Relaxed point defects in Ag2AlTlS4 (I-4)

Each is one defect in a periodic cell, named by the atoms that it adds and removes. Nearby atoms may have rearranged, and its site needn't be the most stable one. Unless it was free, the lattice is the bulk crystal's, which may come from another functional.

One Ag vacancy (Ag15Al8S32Tl8), relaxed in r2SCAN+rVV10:
63
Lattice="-11.6217 0 0 0 -11.6217 0 5.8108 5.8108 10.9184" pbc="T T T"
Al -8.721 -8.715 0.023
Ag -5.811 -5.811 0
Ag 0 -5.811 -0.001
Al -2.901 -2.907 0.023
Ag -5.811 0 0.001
S -10.113 -10.1 1.099
S -1.509 -1.522 1.099
S -4.26 -10.018 1.252
S -7.362 -7.399 1.272
S -1.575 -7.392 1.255
S -10.047 -4.23 1.255
S -4.26 -4.223 1.272
S -7.362 -1.604 1.252
Ag 0.062 -8.768 2.649
Ag -0.062 -2.854 2.649
Tl -8.782 0.039 2.626
Tl -2.84 -0.039 2.626
Tl -8.716 -5.809 2.741
Tl -2.906 -5.813 2.741
Ag -5.815 -8.737 2.776
Ag -5.807 -2.885 2.776
S 1.306 -7.167 4.203
S -4.493 -7.148 4.236
S -7.128 -4.473 4.236
S -1.306 -4.455 4.203
S -4.455 -1.299 4.196
S 1.324 -1.346 4.175
S -7.167 1.299 4.196
S -1.324 1.346 4.175
Al 0 0 5.415
Ag -8.692 -8.712 5.452
Al -5.811 -5.811 5.503
Al 0 -5.811 5.459
Ag -2.93 -2.91 5.452
Ag 2.901 -2.881 5.466
Al -5.811 0 5.459
Ag -2.901 2.881 5.466
S -7.157 -7.135 6.743
S -1.356 -7.117 6.716
S -4.465 -4.487 6.743
S 1.356 -4.505 6.716
S -7.109 -1.356 6.722
S -1.338 -1.317 6.682
S 1.338 1.317 6.682
S -4.512 1.356 6.722
Ag -2.926 0.004 8.143
Ag 2.926 -0.004 8.143
Tl -0.002 -2.905 8.177
Tl 0.002 2.905 8.177
Ag -2.957 -5.873 8.269
Ag 2.957 -5.749 8.269
Tl -5.85 -2.971 8.293
Tl -5.772 2.971 8.293
S 1.588 -1.551 9.646
S -1.588 1.551 9.646
S -1.581 -4.236 9.663
S -4.207 -1.551 9.666
S 4.207 1.551 9.666
S 1.581 4.236 9.663
S 4.289 -4.302 9.819
S -4.289 4.302 9.819
Al 2.904 -2.91 10.895
Al -2.904 2.91 10.895
